Relaxed point defects in KHf2N3 (I4/mmm)

Each is one defect in a periodic cell, named by the atoms that it adds and removes. Nearby atoms may have rearranged, and its site needn't be the most stable one. Unless it was free, the lattice is the bulk crystal's, which may come from another functional.

One N vacancy (Hf24K12N35), relaxed in r2SCAN:
71
Lattice="0 0 10.9307 -2.0483 -10.2416 -5.4654 4.0967 -28.6766 -10.9307" pbc="T T T"
N 2.046 -32.773 -13.62
Hf 2.044 -34.756 -12.901
N 2.045 -34.808 -10.921
N 2.05 -30.719 -10.918
Hf 1.983 -26.624 -8.96
Hf 2.048 -34.818 -8.924
Hf 2.049 -30.724 -8.926
Hf 2.045 -22.53 -8.931
N 2.048 -36.87 -8.198
N 2.052 -32.767 -8.195
N 2.096 -28.629 -8.198
N 2.084 -24.616 -8.198
N 0 -22.532 -8.198
N 2.048 -20.484 -8.198
Hf 0.001 -20.486 -7.466
K 2.047 -34.821 -5.473
K 2.045 -30.733 -5.453
K 2.047 -26.627 -5.458
N 0 -20.481 -5.472
K 2.04 -18.438 -5.478
N -0.006 -16.389 -5.479
N -0.002 -12.29 -5.459
K 2.042 -22.521 -5.449
Hf 0 -24.581 -3.472
Hf 0 -20.483 -3.472
Hf -0.009 -16.385 -3.482
Hf 0.003 -12.291 -3.465
Hf 0.065 -8.198 -3.495
N 2.048 -16.384 -2.776
N 2.047 -28.677 -2.733
N 2.044 -24.576 -2.733
N 0 -22.532 -2.733
N 2.06 -20.471 -2.733
N 0.006 -18.432 -2.736
N 0.001 -14.338 -2.733
N -0.036 -10.206 -2.733
N -0.047 -6.192 -2.733
Hf 2.046 -30.716 -1.983
Hf 2.045 -26.628 -2.007
Hf 2.049 -22.532 -1.993
Hf 2.049 -18.434 -2.004
Hf 2.047 -14.335 -2
N 2.035 -26.625 -0.01
N 2.05 -22.532 0.007
K 0.011 -20.49 -0.016
N 2.055 -18.433 -0.013
K 0.008 -16.383 -0.013
N 2.048 -14.34 -0.007
K 0.006 -12.301 0.016
N -2.045 -10.255 0.01
K 0.001 -8.194 0.007
K 0.003 -4.088 0.013
Hf 2.057 -18.437 1.983
N 0 -18.438 2.689
N 2.042 -16.39 2.73
N -0.012 -14.35 2.733
N 0.004 -10.246 2.733
N 0.001 -6.144 2.733
N 0.003 -2.049 2.776
Hf -0.001 -16.387 3.461
Hf -0.001 -12.289 3.472
Hf 0.003 -8.194 3.459
Hf 0.002 -4.105 3.482
Hf 0.004 -0.065 3.495
K 2.038 -14.332 5.449
K -2.047 -10.243 5.458
N 0.014 -8.196 5.455
N -0.002 -4.103 5.479
Hf -0.001 -4.097 7.47
Hf 0.001 -0.003 7.472
N -0.003 -2.055 8.201
